Relaxed point defects in Ta5B6 (Cmmm)

Each is one defect in a periodic cell, named by the atoms that it adds and removes. Nearby atoms may have rearranged, and its site needn't be the most stable one. Unless it was free, the lattice is the bulk crystal's, which may come from another functional.

Co in place of one Ta atom (B54CoTa44, net moment 1.2 μB), relaxed in r2SCAN:
99
Lattice="9.4261 0 0 0 0 -9.8632 -4.7131 11.3283 0" pbc="T T T"
B 0 10.408 -8.251
B 1.576 0.889 -8.221
B 4.713 0.885 -8.221
B 7.85 0.889 -8.221
B 0 1.856 -8.218
B 3.146 1.86 -8.221
B 6.28 1.86 -8.221
Ta 0 4.384 -8.219
Ta 3.137 4.41 -8.225
Ta 6.289 4.41 -8.225
Ta -1.544 6.941 -8.242
Ta 1.544 6.941 -8.242
Ta 4.713 6.926 -8.226
B -1.549 9.452 -8.245
B 1.549 9.452 -8.245
B 4.713 9.461 -8.226
B -3.132 10.426 -8.223
B 3.132 10.426 -8.223
Ta 0 0 -6.568
Ta 1.573 2.588 -6.576
Ta 4.713 2.595 -6.576
Ta 7.853 2.588 -6.576
B 4.713 5.142 -6.577
B -1.57 5.151 -6.585
B 1.57 5.151 -6.585
B 0 6.196 -6.577
B 3.134 6.2 -6.583
B 6.293 6.2 -6.583
Ta -3.138 8.742 -6.578
Ta 0 8.731 -6.574
Ta 3.138 8.742 -6.578
Ta -1.568 11.321 -6.581
Ta 1.568 11.321 -6.581
B 1.575 0.896 -4.932
B 4.713 0.898 -4.932
B 7.851 0.896 -4.932
B 0 1.868 -4.932
B 3.146 1.867 -4.932
B 6.28 1.867 -4.932
Ta 0 4.406 -4.932
Ta 3.14 4.407 -4.932
Ta 6.286 4.407 -4.932
Ta -1.57 6.93 -4.932
Ta 1.57 6.93 -4.932
Ta 4.713 6.931 -4.932
B -1.569 9.46 -4.932
B 1.569 9.46 -4.932
B 4.713 9.453 -4.932
B -3.143 10.43 -4.932
B 0 10.43 -4.932
B 3.143 10.43 -4.932
Ta 0 0 -3.295
Ta 1.573 2.588 -3.287
Ta 4.713 2.595 -3.287
Ta 7.853 2.588 -3.287
B 4.713 5.142 -3.287
B -1.57 5.151 -3.278
B 1.57 5.151 -3.278
B 0 6.196 -3.286
B 3.134 6.2 -3.28
B 6.293 6.2 -3.28
Ta -3.138 8.742 -3.285
Ta 0 8.731 -3.289
Ta 3.138 8.742 -3.285
Ta -1.568 11.321 -3.282
Ta 1.568 11.321 -3.282
B 1.576 0.889 -1.642
B 4.713 0.885 -1.642
B 7.85 0.889 -1.642
B 0 1.856 -1.645
B 3.146 1.86 -1.642
B 6.28 1.86 -1.642
Ta 0 4.384 -1.644
Ta 3.137 4.41 -1.638
Ta 6.289 4.41 -1.638
Ta -1.544 6.941 -1.621
Ta 1.544 6.941 -1.621
Ta 4.713 6.926 -1.637
B -1.549 9.452 -1.619
B 1.549 9.452 -1.619
B 4.713 9.461 -1.638
B -3.132 10.426 -1.64
B 0 10.408 -1.612
B 3.132 10.426 -1.64
Ta 1.568 2.579 0
Ta 4.713 2.593 0
Ta 7.858 2.579 0
B -1.557 5.131 0
B 1.557 5.131 0
B 4.713 5.143 0
B 0 6.099 0
B 3.134 6.196 0
B 6.292 6.196 0
Ta -3.119 8.727 0
Ta 3.119 8.727 0
Co 0 8.945 0
Ta -1.565 11.327 0
Ta 1.565 11.327 0
Ta 4.713 11.318 0

Co in place of one B atom (B53CoTa45), relaxed in r2SCAN:
99
Lattice="9.4261 0 0 0 0 -9.8632 -4.7131 11.3283 0" pbc="T T T"
B 1.582 0.889 -8.219
B 7.844 0.889 -8.219
B 4.713 1.001 -8.219
B 0 1.865 -8.219
B 3.143 1.904 -8.219
B 6.283 1.904 -8.219
Ta 0 4.401 -8.219
Ta 3.139 4.408 -8.219
Ta 6.287 4.408 -8.219
Ta -1.577 6.907 -8.219
Ta 1.577 6.907 -8.219
Ta 4.713 6.922 -8.219
B -1.637 9.396 -8.219
B 1.637 9.396 -8.219
B 4.713 9.468 -8.219
B -3.154 10.423 -8.219
Co 0 10.449 -8.219
B 3.154 10.423 -8.219
Ta 0 0.001 -6.57
Ta 1.567 2.595 -6.57
Ta 4.713 2.614 -6.566
Ta 7.859 2.595 -6.57
B -1.57 5.131 -6.572
B 1.57 5.131 -6.572
B 4.713 5.147 -6.573
B 0 6.176 -6.576
B 3.144 6.192 -6.572
B 6.283 6.192 -6.572
Ta -3.151 8.73 -6.569
Ta 3.151 8.73 -6.569
Ta 3.119 0.014 -6.534
Ta 6.307 0.014 -6.534
Ta 0 8.694 -6.544
B 1.569 0.901 -4.926
B 4.713 0.9 -4.937
B 7.858 0.901 -4.926
B 0 1.866 -4.926
B 3.141 1.871 -4.928
B 6.285 1.871 -4.928
Ta 0 4.401 -4.927
Ta 3.141 4.404 -4.929
Ta 6.285 4.404 -4.929
Ta -1.572 6.918 -4.925
Ta 1.572 6.918 -4.925
Ta 4.713 6.923 -4.923
B -1.571 9.463 -4.937
B 1.571 9.463 -4.937
B 4.713 9.465 -4.923
B -3.146 10.433 -4.926
B 0 10.431 -4.933
B 3.146 10.433 -4.926
Ta 0 0.003 -3.288
Ta 1.568 2.594 -3.288
Ta 4.713 2.595 -3.288
Ta 7.858 2.594 -3.288
B -1.57 5.137 -3.288
B 1.57 5.137 -3.288
B 4.713 5.139 -3.288
B 0 6.185 -3.288
B 3.144 6.187 -3.288
B 6.282 6.187 -3.288
Ta -3.144 8.737 -3.288
Ta 0 8.741 -3.288
Ta 3.144 8.737 -3.288
Ta -1.571 11.327 -3.288
Ta 1.571 11.327 -3.288
Ta -1.572 6.918 -1.65
Ta 1.572 6.918 -1.65
Ta 4.713 6.923 -1.652
B 4.713 9.465 -1.653
B 1.569 0.901 -1.65
B 4.713 0.9 -1.638
B 7.858 0.901 -1.65
B 0 1.866 -1.65
B 3.141 1.871 -1.648
B 6.285 1.871 -1.648
Ta 0 4.401 -1.648
Ta 3.141 4.404 -1.647
Ta 6.285 4.404 -1.647
B -1.571 9.463 -1.639
B 1.571 9.463 -1.639
B -3.146 10.433 -1.649
B 0 10.431 -1.643
B 3.146 10.433 -1.649
Ta 0 0.001 -0.005
Ta 3.119 0.014 -0.042
Ta 6.307 0.014 -0.042
Ta 1.567 2.595 -0.005
Ta 4.713 2.614 -0.009
Ta 7.859 2.595 -0.005
B -1.57 5.131 -0.004
B 1.57 5.131 -0.004
B 4.713 5.147 -0.003
B 0 6.176 0.001
B 3.144 6.192 -0.004
B 6.283 6.192 -0.004
Ta -3.151 8.73 -0.007
Ta 0 8.694 -0.031
Ta 3.151 8.73 -0.007
